Relaxed structures: Pna21 LiB3O5(100) on Pm-3m BaSnO3(110)

2 cells of LiB3O5(100) on 3 of BaSnO3(110), with [010] along [1-11]; the film is strained by −2.3% and −2.5% in the plane and +2.8% along its normal. The learned potential PET-MAD placed the film on the substrate, for up to three pairs of terminations. DFT then relaxed up to 6 Å on each side of the interface, with the rest of the substrate held and the rest of the film rigid, and the same atoms of each slab alone.

The interface (60 B, 21 Ba, 20 Li, 163 O and 21 Sn atoms), relaxed in r2SCAN+rVV10:
285
Lattice="4.1233 5.8312 0 -8.2465 5.8312 0 0 0 56" pbc="T T F"
O -6.184 4.471 7.03
O -2.061 4.47 7.03
O 2.063 4.471 7.03
Ba -4.122 5.684 8.039
Ba 0.001 5.684 8.039
Ba -4.122 11.515 8.039
O 0.001 2.621 8.182
O -4.122 8.452 8.182
O 0.001 8.452 8.182
Sn -2.06 2.974 8.28
Sn 2.063 2.974 8.28
Sn -2.06 8.805 8.28
O -6.185 7.136 9.478
O -2.061 7.136 9.478
O 2.062 7.136 9.478
O -2.065 4.23 9.851
O 2.058 4.23 9.851
O -2.065 10.061 9.851
O -0.001 0.017 11.11
Sn -6.185 5.826 11.114
O -4.124 5.848 11.11
Sn -2.062 5.826 11.114
O -0.001 5.848 11.11
Sn 2.061 5.826 11.114
Ba -0.002 2.889 11.16
Ba -4.126 8.72 11.16
Ba -0.003 8.72 11.16
O -2.062 1.458 12.583
O -6.185 4.373 12.583
O -2.062 4.373 12.583
O 2.062 4.373 12.583
O -6.185 7.289 12.583
O -2.062 7.289 12.583
Ba 0 0 14.04
O -4.123 2.916 14.04
Sn -2.062 2.916 14.04
O 0 2.916 14.04
Sn 2.062 2.916 14.04
Ba -4.123 5.831 14.04
Ba 0 5.831 14.04
O -4.123 8.747 14.04
Sn -2.062 8.747 14.04
O -2.062 1.458 15.498
O -6.185 4.373 15.498
O -2.062 4.373 15.498
O 2.062 4.373 15.498
O -6.185 7.289 15.498
O -2.062 7.289 15.498
O 0 0 16.956
Ba -4.123 2.916 16.956
Ba 0 2.916 16.956
Sn -6.185 5.831 16.956
O -4.123 5.831 16.956
Sn -2.062 5.831 16.956
O 0 5.831 16.956
Sn 2.062 5.831 16.956
Ba -4.123 8.747 16.956
O -2.062 1.458 18.414
O -6.185 4.373 18.414
O -2.062 4.373 18.414
O 2.062 4.373 18.414
O -6.185 7.289 18.414
O -2.062 7.289 18.414
Ba 0 0 19.872
O -4.123 2.916 19.872
Sn -2.062 2.916 19.872
O 0 2.916 19.872
Sn 2.062 2.916 19.872
Ba -4.123 5.831 19.872
Ba 0 5.831 19.872
O -4.123 8.747 19.872
Sn -2.062 8.747 19.872
O -2.062 1.458 21.329
O -6.185 4.373 21.329
O -2.062 4.373 21.329
O 2.062 4.373 21.329
O -6.185 7.289 21.329
O -2.062 7.289 21.329
Ba -4.13 8.733 22.748
O 0.012 0.04 22.764
Ba -4.11 2.913 22.762
Ba -0.007 2.899 22.76
Sn -6.185 5.835 22.808
O -4.124 5.844 22.775
Sn -2.073 5.817 22.808
O -0.013 5.82 22.798
Sn 2.075 5.827 22.77
O 2.111 4.276 24.08
O -2.112 10.11 24.106
O -2.084 4.33 24.22
O 2.009 7.229 24.249
O -6.152 7.146 24.431
O -2.038 7.143 24.423
O 0.009 2.787 25.533
Sn -2.042 2.893 25.64
Sn 2.064 2.965 25.619
O -0.028 8.716 25.638
Sn -2.076 8.79 25.58
Ba 0.087 5.799 25.714
O -4.106 8.496 25.705
Ba 4.06 5.824 25.929
Ba -4.133 5.762 26.047
O 2.006 4.455 26.859
O -2.201 10.214 26.908
O -1.919 4.399 27.035
O 2.038 7.254 27.053
O -6.348 6.487 27.894
B -6.172 4.996 28.225
B -2.335 1.69 28.362
B -1.726 4.616 28.384
Li 1.541 4.283 28.609
B -5.631 7.36 28.723
O -4.879 4.699 28.753
O 0.49 7.534 28.792
O -2.525 5.468 29.018
O -4.309 6.986 28.977
O -3.246 10.452 29.041
O -0.597 4.085 29.052
O -6.022 8.549 29.132
O -1.306 1.837 29.247
B -4.003 5.627 29.43
Li -4.045 8.746 29.53
B -0.623 2.899 29.785
B 0.034 8.222 29.913
B -3.869 11.219 29.989
O 3.013 5.102 30.234
O -1.287 7.974 30.235
O -3.34 3.227 30.637
O -7.387 6.344 30.696
Li -2.145 6.254 30.767
O 0.059 2.746 30.946
Li 1.862 3.395 30.901
O -3.948 5.541 30.869
B 2.302 5.885 31.166
B -1.896 8.813 31.162
O 0.992 5.589 31.257
O -3.232 8.597 31.266
B -3.963 4.266 31.521
B 0.145 1.403 31.606
O -1.207 0.972 31.937
O -5.358 3.898 31.881
O -1.186 5.292 32.11
O -5.34 8.253 32.166
B 0.194 5.63 32.477
B -3.954 8.566 32.51
O -3.221 4.252 32.797
B -1.872 4.382 32.838
O 0.882 1.438 32.865
B -6.004 7.328 32.883
O 0.177 6.965 33.13
O -3.932 9.896 33.152
O 0.779 4.699 33.425
O -3.345 7.615 33.425
Li -2.136 1.797 33.463
Li -6.26 4.713 33.463
O -1.237 3.502 33.714
O -5.36 6.418 33.714
B 0.063 3.789 34.123
B -4.061 6.705 34.123
B -0.627 7.172 34.219
B -4.75 10.087 34.219
O 3.352 5.572 34.648
O -0.772 8.488 34.648
Li 0.5 1.179 34.885
Li -3.623 4.095 34.885
O -1.266 6.195 34.9
O -5.389 9.111 34.9
O 0.514 3.104 35.216
O -3.609 6.02 35.216
B 2.305 5.873 35.498
O 2.016 7.195 35.52
B -1.818 8.788 35.498
O -2.107 10.11 35.52
B 1.774 3.542 35.853
B -2.349 6.458 35.853
O 1.635 4.955 36.22
O -2.488 7.871 36.22
O -2.489 3.499 36.389
O -6.612 6.414 36.389
B -2.351 2.084 36.754
B -6.474 5 36.754
B -1.819 4.417 37.109
O -2.108 5.739 37.088
B -5.943 7.333 37.109
O -6.231 8.655 37.088
O 0.514 7.475 37.392
O -3.609 10.391 37.392
O -1.271 1.824 37.711
O -5.394 4.74 37.711
Li 0.505 5.55 37.725
Li -3.618 8.466 37.725
O -0.772 4.115 37.96
O -4.895 7.031 37.96
B -0.628 2.799 38.39
B -4.752 5.715 38.39
B 0.063 8.161 38.484
B -4.06 11.077 38.484
O 2.887 4.958 38.893
O -1.237 7.873 38.893
Li 1.989 3.252 39.143
Li -2.135 6.168 39.143
O -3.344 3.242 39.18
O -7.467 6.157 39.18
O 0.175 2.6 39.475
O -3.949 5.515 39.475
O 0.91 5.659 39.783
B 2.253 5.83 39.757
O -3.213 8.574 39.783
B -1.87 8.746 39.757
B 0.163 1.266 40.121
B -3.961 4.182 40.121
O -1.215 0.919 40.49
O -5.338 3.835 40.49
O -1.217 5.293 40.659
O -5.34 8.209 40.659
B 0.162 5.642 41.023
B -3.961 8.557 41.023
O -3.216 4.197 41.362
B -1.873 4.372 41.388
O -7.339 7.112 41.362
B -5.997 7.287 41.388
O 0.176 6.972 41.672
O -3.948 9.887 41.672
Li -2.136 1.797 42.001
Li -6.26 4.713 42.001
O 0.779 4.699 41.963
O -3.345 7.615 41.963
O -1.237 3.502 42.252
O -5.36 6.418 42.252
B 0.063 3.789 42.661
B -4.061 6.705 42.661
B -0.627 7.172 42.757
B -4.75 10.087 42.757
O 3.352 5.572 43.186
O -0.772 8.488 43.186
Li 0.5 1.179 43.423
Li -3.623 4.095 43.423
O -1.266 6.195 43.438
O -5.389 9.111 43.438
O 0.514 3.104 43.754
O -3.609 6.02 43.754
B 2.308 5.884 44.043
B -1.816 8.799 44.043
O 2.006 7.204 44.086
O -2.117 10.119 44.086
B 1.778 3.544 44.384
B -2.345 6.46 44.384
O 1.649 4.953 44.751
O -2.475 7.869 44.751
O -2.514 3.484 44.994
O -6.637 6.4 44.994
B -2.36 2.064 45.348
B -6.484 4.979 45.348
O -2.119 5.74 45.616
O -6.242 8.656 45.616
B -1.85 4.421 45.682
B -5.973 7.337 45.682
O 0.55 7.4 46.009
O -3.573 10.316 46.009
O -1.197 1.844 46.234
O -5.32 4.76 46.234
Li 0.675 5.469 46.356
Li -3.448 8.384 46.356
O -0.835 4.146 46.612
O -4.959 7.062 46.612
B -0.578 2.82 46.916
B -4.701 5.735 46.916
B 0.134 7.886 47.226
B -3.99 10.802 47.226
O 2.934 4.781 47.636
Li -1.77 5.925 47.621
O -1.189 7.697 47.636
Li -5.893 8.84 47.621
O -3.285 3.116 47.805
O -7.408 6.031 47.805
O 0.333 2.509 47.924
O -3.79 5.425 47.924
O 0.89 5.899 48.171
O -3.233 8.815 48.171
B 0.034 1.185 48.309
B -4.089 4.101 48.309
B 2.181 5.82 48.311
B -1.942 8.736 48.311
O -1.13 0.945 48.949
O -5.253 3.86 48.949

The strained slab of Pna21 LiB3O5(100) alone (60 B, 20 Li and 100 O atoms), relaxed in r2SCAN+rVV10:
180
Lattice="4.1233 5.8312 0 -8.2465 5.8312 0 0 0 34.56" pbc="T T F"
O -2.477 3.185 6.733
O -6.505 6.452 6.996
B -1.959 4.255 7.441
B -2.356 2.054 7.471
B -6.272 5.207 7.498
B -5.625 7.408 7.506
O -2.614 5.382 7.65
O -5.06 4.654 7.708
O -4.348 6.939 7.845
O 0.618 7.189 7.846
O -5.917 8.67 7.768
O -3.32 10.393 7.966
O -1.171 1.716 8.074
O -0.7 4.053 8.085
Li 0.843 5.193 8.196
B -4.025 5.583 8.189
Li -3.952 8.654 8.254
B -0.492 2.785 8.639
B 0.032 7.997 8.847
B -3.947 11.12 8.953
O 2.96 5.024 9.238
O -1.288 7.799 9.166
O -3.35 3.096 9.464
Li -2.111 6.092 9.503
Li 2.042 3.214 9.55
O -3.86 5.437 9.65
O -7.405 6.195 9.678
O 0.192 2.647 9.794
B -1.895 8.723 10.032
B 2.296 5.859 10.131
O -3.237 8.563 10.132
O 0.961 5.624 10.155
B -3.949 4.191 10.326
B 0.176 1.338 10.522
O -5.346 3.845 10.691
O -1.214 0.988 10.843
O -1.196 5.259 10.99
O -5.341 8.215 11.039
B 0.167 5.61 11.381
B -3.956 8.536 11.38
O -3.218 4.162 11.616
B -1.88 4.335 11.702
O 0.882 1.415 11.785
B -6.006 7.311 11.778
O 0.166 6.942 12.021
O -3.943 9.868 12.033
Li -2.143 1.774 12.35
Li -6.266 4.69 12.35
O 0.772 4.676 12.311
O -3.351 7.592 12.311
O -1.243 3.479 12.6
O -5.366 6.395 12.6
B 0.056 3.766 13.009
B -4.067 6.682 13.009
B -0.634 7.149 13.105
B -4.757 10.064 13.105
O 3.345 5.549 13.534
O -0.778 8.465 13.534
Li 0.494 1.156 13.772
Li -3.629 4.072 13.772
O -1.273 6.172 13.786
O -5.396 9.088 13.786
O 0.507 3.081 14.103
O -3.616 5.997 14.103
B 2.299 5.85 14.385
O 2.01 7.172 14.407
B -1.825 8.765 14.385
O -2.114 10.087 14.407
B 1.768 3.519 14.74
B -2.356 6.435 14.74
O 1.629 4.932 15.107
O -2.494 7.848 15.107
O -2.496 3.476 15.276
O -6.619 6.391 15.276
B -2.358 2.061 15.64
B -6.481 4.977 15.64
B -1.826 4.394 15.996
O -2.114 5.716 15.975
B -5.949 7.31 15.996
O -6.237 8.632 15.975
O 0.508 7.452 16.278
O -3.615 10.368 16.278
O -1.277 1.801 16.597
O -5.4 4.717 16.597
Li 0.499 5.527 16.612
Li -3.625 8.443 16.612
O -0.778 4.092 16.846
O -4.901 7.008 16.846
B -0.635 2.776 17.276
B -4.758 5.692 17.276
B 0.057 8.138 17.371
B -4.067 11.054 17.371
O 2.88 4.935 17.78
O -1.243 7.851 17.78
Li 1.982 3.229 18.03
Li -2.141 6.145 18.03
O -3.35 3.219 18.066
O -7.473 6.135 18.066
O 0.168 2.577 18.362
O -3.955 5.492 18.362
B 2.247 5.807 18.643
B -1.876 8.723 18.643
O 0.904 5.635 18.669
O -3.219 8.551 18.669
B 0.156 1.243 19.008
B -3.967 4.159 19.008
O -1.222 0.896 19.376
O -5.345 3.812 19.376
O -1.223 5.27 19.546
O -5.346 8.186 19.546
B 0.156 5.619 19.909
B -3.967 8.534 19.909
O -3.222 4.174 20.249
O -7.345 7.09 20.249
B -1.88 4.349 20.275
B -6.003 7.264 20.275
O 0.169 6.949 20.558
O -3.954 9.864 20.558
O 0.772 4.676 20.849
O -3.351 7.592 20.849
Li -2.143 1.774 20.888
Li -6.266 4.69 20.888
O -1.243 3.479 21.138
O -5.366 6.395 21.138
B 0.056 3.766 21.547
B -4.067 6.682 21.547
B -0.634 7.149 21.644
B -4.757 10.064 21.644
O 3.345 5.549 22.072
O -0.778 8.465 22.072
Li 0.494 1.156 22.31
Li -3.629 4.072 22.31
O -1.273 6.172 22.324
O -5.396 9.088 22.324
O 0.507 3.081 22.641
O -3.616 5.997 22.641
B 2.301 5.861 22.93
B -1.822 8.776 22.93
O 2 7.181 22.972
O -2.123 10.096 22.972
B 1.772 3.521 23.27
B -2.352 6.437 23.27
O 1.642 4.93 23.637
O -2.481 7.846 23.637
O -2.521 3.461 23.881
O -6.644 6.377 23.881
B -2.367 2.041 24.235
B -6.49 4.956 24.235
O -2.125 5.717 24.503
O -6.248 8.633 24.503
B -1.856 4.398 24.569
B -5.979 7.314 24.569
O 0.543 7.377 24.895
O -3.58 10.293 24.895
O -1.203 1.821 25.12
O -5.327 4.737 25.12
Li 0.669 5.446 25.242
Li -3.454 8.361 25.242
O -0.842 4.123 25.499
O -4.965 7.039 25.499
B -0.584 2.797 25.802
B -4.707 5.712 25.802
B 0.127 7.863 26.113
B -3.996 10.779 26.113
O 2.928 4.758 26.523
Li -1.776 5.902 26.508
O -1.196 7.674 26.523
Li -5.899 8.817 26.508
O -3.291 3.093 26.692
O -7.414 6.008 26.692
O 0.327 2.486 26.811
O -3.796 5.402 26.811
O 0.884 5.876 27.058
O -3.24 8.792 27.058
B 0.027 1.162 27.196
B -4.096 4.078 27.196
B 2.175 5.797 27.198
B -1.948 8.713 27.198
O -1.137 0.922 27.836
O -5.26 3.837 27.836

The interface (60 B, 21 Ba, 20 Li, 163 O and 21 Sn atoms), relaxed in r2SCAN+rVV10:
285
Lattice="4.1233 5.8312 0 -8.2465 5.8312 0 0 0 57.6" pbc="T T F"
O -6.184 4.471 6.552
O -2.061 4.47 6.552
O 2.063 4.471 6.552
Ba -4.122 5.684 7.56
Ba 0.001 5.684 7.56
Ba -4.122 11.515 7.56
O 0.001 2.621 7.704
O -4.122 8.452 7.704
O 0.001 8.452 7.704
Sn -2.06 2.974 7.801
Sn 2.063 2.974 7.801
Sn -2.06 8.805 7.801
O -6.185 7.136 8.999
O -2.061 7.136 8.999
O 2.062 7.136 8.999
O -2.065 4.23 9.372
O 2.058 4.23 9.372
O -2.065 10.061 9.372
O -0.001 0.017 10.631
Sn -6.185 5.826 10.635
O -4.124 5.848 10.631
Sn -2.062 5.826 10.635
O -0.001 5.848 10.631
Sn 2.061 5.826 10.635
Ba -0.002 2.889 10.682
Ba -4.126 8.72 10.682
Ba -0.003 8.72 10.682
O -2.062 1.458 12.104
O -6.185 4.373 12.104
O -2.062 4.373 12.104
O 2.062 4.373 12.104
O -6.185 7.289 12.104
O -2.062 7.289 12.104
Ba 0 0 13.562
O -4.123 2.916 13.562
Sn -2.062 2.916 13.562
O 0 2.916 13.562
Sn 2.062 2.916 13.562
Ba -4.123 5.831 13.562
Ba 0 5.831 13.562
O -4.123 8.747 13.562
Sn -2.062 8.747 13.562
O -2.062 1.458 15.02
O -6.185 4.373 15.02
O -2.062 4.373 15.02
O 2.062 4.373 15.02
O -6.185 7.289 15.02
O -2.062 7.289 15.02
O 0 0 16.477
Ba -4.123 2.916 16.477
Ba 0 2.916 16.477
Sn -6.185 5.831 16.477
O -4.123 5.831 16.477
Sn -2.062 5.831 16.477
O 0 5.831 16.477
Sn 2.062 5.831 16.477
Ba -4.123 8.747 16.477
O -2.062 1.458 17.935
O -6.185 4.373 17.935
O -2.062 4.373 17.935
O 2.062 4.373 17.935
O -6.185 7.289 17.935
O -2.062 7.289 17.935
Ba 0 0 19.393
O -4.123 2.916 19.393
Sn -2.062 2.916 19.393
O 0 2.916 19.393
Sn 2.062 2.916 19.393
Ba -4.123 5.831 19.393
Ba 0 5.831 19.393
O -4.123 8.747 19.393
Sn -2.062 8.747 19.393
O -2.062 1.458 20.851
O -6.185 4.373 20.851
O -2.062 4.373 20.851
O 2.062 4.373 20.851
O -6.185 7.289 20.851
O -2.062 7.289 20.851
O 0.004 0.015 22.283
Ba 0.03 2.901 22.318
O -4.119 5.822 22.308
Sn -2.068 5.818 22.323
O -0.007 5.842 22.345
Sn 2.072 5.821 22.305
Sn -6.187 5.853 22.301
Ba -4.154 8.731 22.305
Ba 0.01 8.737 22.273
O -2.079 4.339 23.749
O 2.104 4.316 23.668
O -2.078 10.189 23.676
O -6.177 7.255 23.81
O -2.109 7.14 23.935
O 2.085 7.165 23.858
O -0.032 8.588 25.017
O 0.02 2.899 25.078
Sn -2.066 8.799 25.111
Sn -2.05 2.874 25.173
Sn 2.082 2.99 25.25
O -4.106 8.568 25.162
Ba -4.198 5.709 25.302
Ba 0.02 5.729 25.263
Ba -4.096 11.638 25.262
O 2.087 4.557 26.494
O -6.15 7.204 26.612
O -2.124 10.08 26.587
O -2.213 4.228 26.708
O -2.041 1.854 26.981
B -2.382 3.12 27.665
Li 2.085 5.92 27.749
B -6.534 7.019 27.852
O -3.794 2.99 28.11
O -7.778 6.444 28.16
Li -2.749 9.491 28.152
O -1.548 3.405 28.912
O -5.728 7.325 28.956
B -4.282 3.461 29.239
B -0.127 0.805 29.378
O -1.487 9.154 29.545
O 2.78 6.134 29.591
B -2.099 3.997 29.966
O -3.472 4.14 30.177
B -6.288 7.425 30.182
O 0.601 1.444 30.386
O 0.661 5.706 30.456
O -3.512 8.731 30.546
B 2.021 6.071 30.83
B -2.102 9.042 30.834
O -1.349 4.524 31.024
B 0.011 4.745 31.094
B -4.123 7.768 31.216
O -5.512 7.649 31.279
O -2.105 1.571 31.5
O -6.167 4.516 31.548
O -1.468 8.05 31.725
Li -4.262 4.98 31.795
O 2.639 5.132 31.78
Li -0.315 2.207 31.924
O 0.626 3.9 32.021
O -3.477 6.805 31.973
B -2.176 7.126 32.401
B 1.917 4.224 32.458
B 1.207 7.611 32.571
B -2.876 10.537 32.608
O -3.08 3.117 32.964
O -7.181 6.031 33.005
Li -1.71 4.518 33.22
O 0.61 6.645 33.291
Li -5.903 7.458 33.303
O -3.518 9.56 33.284
O -1.732 6.453 33.507
O 2.368 3.553 33.56
B 0.012 0.506 33.845
B -4.112 3.421 33.845
O -0.274 1.829 33.871
O -4.397 4.745 33.871
B -0.506 6.914 34.21
B -4.629 9.829 34.21
O 3.486 5.413 34.578
O -0.637 8.328 34.578
O -0.638 3.956 34.747
O -4.762 6.872 34.747
B -0.507 2.54 35.111
B -4.631 5.455 35.111
B 0.011 4.883 35.477
O -0.271 6.206 35.451
B -4.112 7.798 35.477
O -4.395 9.122 35.451
O -1.757 2.084 35.76
O -5.88 5 35.76
O 0.587 2.273 36.051
O -3.537 5.189 36.051
Li 2.351 5.989 36.09
Li -1.772 8.904 36.09
O 1.043 4.572 36.34
O -3.08 7.488 36.34
B 1.206 3.251 36.749
B -2.917 6.167 36.749
B -2.213 2.774 36.845
B -6.336 5.69 36.845
O 0.621 8.303 37.274
O -3.502 11.219 37.274
O -1.505 3.702 37.526
O -5.628 6.618 37.526
Li -0.311 6.624 37.512
Li -4.434 9.54 37.512
O 2.002 3.054 37.843
O -2.121 5.97 37.843
B -0.011 0.443 38.125
B -4.134 3.358 38.125
O 2.769 6.106 38.147
O -1.354 9.021 38.147
B -2.114 4.636 38.48
B -6.237 7.551 38.48
O 0.631 1.38 38.847
O -3.492 4.295 38.847
O 0.629 5.754 39.016
O -3.494 8.67 39.016
B 2.009 6.096 39.38
B -2.114 9.011 39.38
O -1.356 4.648 39.714
B -0.013 4.816 39.736
O -5.479 7.563 39.714
B -4.137 7.732 39.736
O -2.119 1.597 40.018
O -6.242 4.513 40.018
O 2.614 5.163 40.337
O -1.509 8.079 40.337
Li -0.307 2.247 40.352
Li -4.43 5.163 40.352
O 0.62 3.929 40.586
O -3.503 6.845 40.586
B 1.909 4.233 41.016
B -2.215 7.149 41.016
B 1.207 7.625 41.111
B -2.916 10.54 41.111
O -3.078 3.115 41.52
O -7.201 6.031 41.52
Li -1.769 4.53 41.77
O 0.586 6.646 41.806
Li -5.892 7.446 41.77
O -3.537 9.561 41.806
O 2.365 3.542 42.102
O -1.759 6.458 42.102
B 0.012 0.506 42.383
O -0.274 1.829 42.409
B -4.112 3.421 42.383
O -4.397 4.745 42.409
B -0.506 6.914 42.748
B -4.629 9.829 42.748
O 3.486 5.413 43.116
O -0.637 8.328 43.116
O -0.638 3.956 43.285
O -4.762 6.872 43.285
B -0.507 2.54 43.649
B -4.631 5.455 43.649
B 0.011 4.883 44.015
O -0.271 6.206 43.989
B -4.112 7.798 44.015
O -4.395 9.122 43.989
O -1.737 2.088 44.337
O -5.86 5.004 44.337
O 0.613 2.279 44.566
O -3.51 5.194 44.566
Li 2.385 5.989 44.609
Li -1.738 8.905 44.609
O 1.054 4.58 44.871
O -3.07 7.495 44.871
B 1.226 3.249 45.268
B -2.898 6.165 45.268
B -2.182 2.76 45.445
B -6.306 5.675 45.445
O 0.655 8.239 45.884
O -3.468 11.155 45.884
Li -0.219 6.489 45.974
Li -4.342 9.404 45.974
O -1.484 3.688 46.115
O -5.607 6.604 46.115
O 2.042 3.059 46.339
O -2.082 5.975 46.339
B 0.014 0.412 46.702
B -4.109 3.327 46.702
O 2.755 6.069 46.698
O -1.368 8.985 46.698
B -2.122 4.653 47.044
B -6.245 7.569 47.044
O 0.614 1.398 47.331
O -3.51 4.313 47.331
O 0.637 5.62 47.538
O -3.487 8.535 47.538
B 2.004 5.567 47.727
B -2.119 8.482 47.727
O -1.434 4.744 48.305
O -5.557 7.66 48.305
B -0.168 5.054 48.528
B -4.291 7.969 48.528
O 2.566 5.05 48.839
O -1.558 7.966 48.839
O 0.387 4.827 49.772
O -3.736 7.743 49.772
B 1.793 4.57 49.938
B -2.33 7.486 49.938
O 2.266 3.956 50.968
Li -0.859 5.453 51.046
O -1.857 6.872 50.968
Li -4.982 8.368 51.046

The strained slab of Pna21 LiB3O5(100) alone (60 B, 20 Li and 100 O atoms), relaxed in r2SCAN+rVV10:
180
Lattice="4.1233 5.8312 0 -8.2465 5.8312 0 0 0 38.4" pbc="T T F"
Li -0.821 1.02 7.07
Li -4.948 3.931 7.073
O -1.805 2.457 7.196
O -5.928 5.371 7.196
B -2.298 3.067 8.218
B -6.421 5.982 8.217
O -3.712 3.299 8.37
O -7.836 6.216 8.369
O -1.542 3.573 9.314
O -5.665 6.488 9.313
B -0.155 0.645 9.601
B -4.279 3.56 9.602
O 2.696 6.176 9.822
O -1.427 9.091 9.822
B -2.116 4.107 10.411
B -6.239 7.022 10.41
O 0.638 1.238 10.587
O -3.485 4.153 10.588
O 0.621 5.771 10.802
O -3.502 8.688 10.802
B 2.011 6.098 11.084
B -2.112 9.014 11.085
O -1.371 4.628 11.435
B 0.014 4.787 11.432
O -5.494 7.543 11.434
B -4.109 7.704 11.431
O -2.067 1.591 11.788
O -6.189 4.507 11.788
O 2.649 5.136 12.016
O -1.475 8.052 12.017
Li -0.207 2.107 12.146
Li -4.33 5.023 12.146
O 0.656 3.862 12.248
O -3.468 6.778 12.248
B 1.948 4.205 12.684
B -2.176 7.122 12.685
B 1.239 7.61 12.86
B -2.884 10.526 12.86
O -3.057 3.111 13.261
O -7.181 6.026 13.261
Li -1.737 4.526 13.535
Li -5.861 7.442 13.536
O 0.623 6.641 13.564
O -3.5 9.557 13.564
O 2.395 3.537 13.795
O -1.729 6.452 13.796
B 0.021 0.497 14.117
O -0.265 1.821 14.143
B -4.103 3.413 14.117
O -4.388 4.736 14.143
B -0.497 6.905 14.481
B -4.62 9.821 14.481
O 3.495 5.404 14.85
O -0.628 8.32 14.85
O -0.63 3.948 15.019
O -4.753 6.863 15.019
B -0.498 2.531 15.383
B -4.622 5.447 15.383
B 0.02 4.874 15.748
O -0.262 6.198 15.722
B -4.103 7.79 15.748
O -4.386 9.113 15.722
O -1.748 2.075 16.032
O -5.871 4.991 16.032
O 0.596 2.265 16.323
O -3.528 5.18 16.323
Li 2.36 5.98 16.361
Li -1.763 8.896 16.361
O 1.052 4.564 16.612
O -3.071 7.479 16.612
B 1.215 3.243 17.021
B -2.908 6.158 17.021
B -2.204 2.766 17.117
B -6.327 5.681 17.117
O 0.63 8.294 17.546
O -3.493 11.21 17.546
O -1.496 3.694 17.797
O -5.619 6.609 17.797
Li -0.302 6.616 17.783
Li -4.425 9.531 17.783
O 2.011 3.046 18.114
O -2.112 5.961 18.114
B -0.002 0.434 18.396
B -4.125 3.35 18.396
O 2.778 6.097 18.418
O -1.345 9.013 18.418
B -2.105 4.627 18.751
B -6.228 7.543 18.751
O 0.64 1.371 19.118
O -3.483 4.287 19.118
O 0.638 5.746 19.288
O -3.485 8.661 19.288
B 2.018 6.087 19.652
B -2.105 9.003 19.652
O -1.347 4.639 19.986
B -0.004 4.808 20.007
O -5.47 7.555 19.986
B -4.128 7.724 20.007
O -2.11 1.589 20.29
O -6.233 4.504 20.29
Li -0.298 2.239 20.623
Li -4.421 5.154 20.623
O 2.623 5.155 20.609
O -1.5 8.07 20.609
O 0.629 3.921 20.858
O -3.494 6.836 20.858
B 1.918 4.224 21.288
B -2.206 7.14 21.288
B 1.216 7.616 21.382
B -2.907 10.532 21.382
O -3.069 3.107 21.791
O -7.192 6.022 21.791
Li -1.76 4.522 22.041
Li -5.883 7.437 22.041
O 0.595 6.637 22.078
O -3.528 9.553 22.078
O 2.374 3.534 22.373
O -1.75 6.449 22.373
B 0.021 0.497 22.655
O -0.265 1.821 22.681
B -4.103 3.413 22.655
O -4.388 4.736 22.681
B -0.497 6.905 23.019
B -4.62 9.821 23.019
O 3.495 5.404 23.388
O -0.628 8.32 23.388
O -0.63 3.948 23.557
O -4.753 6.863 23.557
B -0.498 2.531 23.921
B -4.622 5.447 23.921
B 0.02 4.874 24.286
O -0.262 6.198 24.261
B -4.103 7.79 24.286
O -4.386 9.113 24.261
O -1.728 2.08 24.608
O -5.851 4.995 24.608
O 0.622 2.27 24.838
O -3.501 5.186 24.838
Li 2.394 5.981 24.88
Li -1.729 8.897 24.88
O 1.062 4.571 25.143
O -3.061 7.487 25.143
B 1.235 3.24 25.539
B -2.889 6.156 25.539
B -2.174 2.751 25.716
B -6.297 5.667 25.716
Li -0.209 6.48 26.245
O 0.664 8.23 26.156
Li -4.333 9.396 26.245
O -3.459 11.146 26.156
O -1.475 3.68 26.386
O -5.598 6.596 26.386
O 2.051 3.051 26.61
O -2.073 5.967 26.61
B 0.023 0.403 26.974
B -4.1 3.319 26.974
O 2.764 6.061 26.97
O -1.359 8.976 26.97
B -2.113 4.645 27.316
B -6.236 7.56 27.316
O 0.623 1.389 27.603
O -3.5 4.305 27.603
O 0.646 5.611 27.809
O -3.478 8.527 27.809
B 2.013 5.558 27.998
B -2.11 8.474 27.998
O -1.425 4.736 28.576
O -5.548 7.651 28.576
B -0.159 5.045 28.799
B -4.282 7.961 28.799
O 2.575 5.042 29.11
O -1.549 7.957 29.11
O 0.396 4.819 30.044
O -3.727 7.734 30.044
B 1.802 4.561 30.21
B -2.321 7.477 30.21
O 2.275 3.948 31.239
O -1.848 6.863 31.239
Li -0.85 5.444 31.317
Li -4.973 8.36 31.317
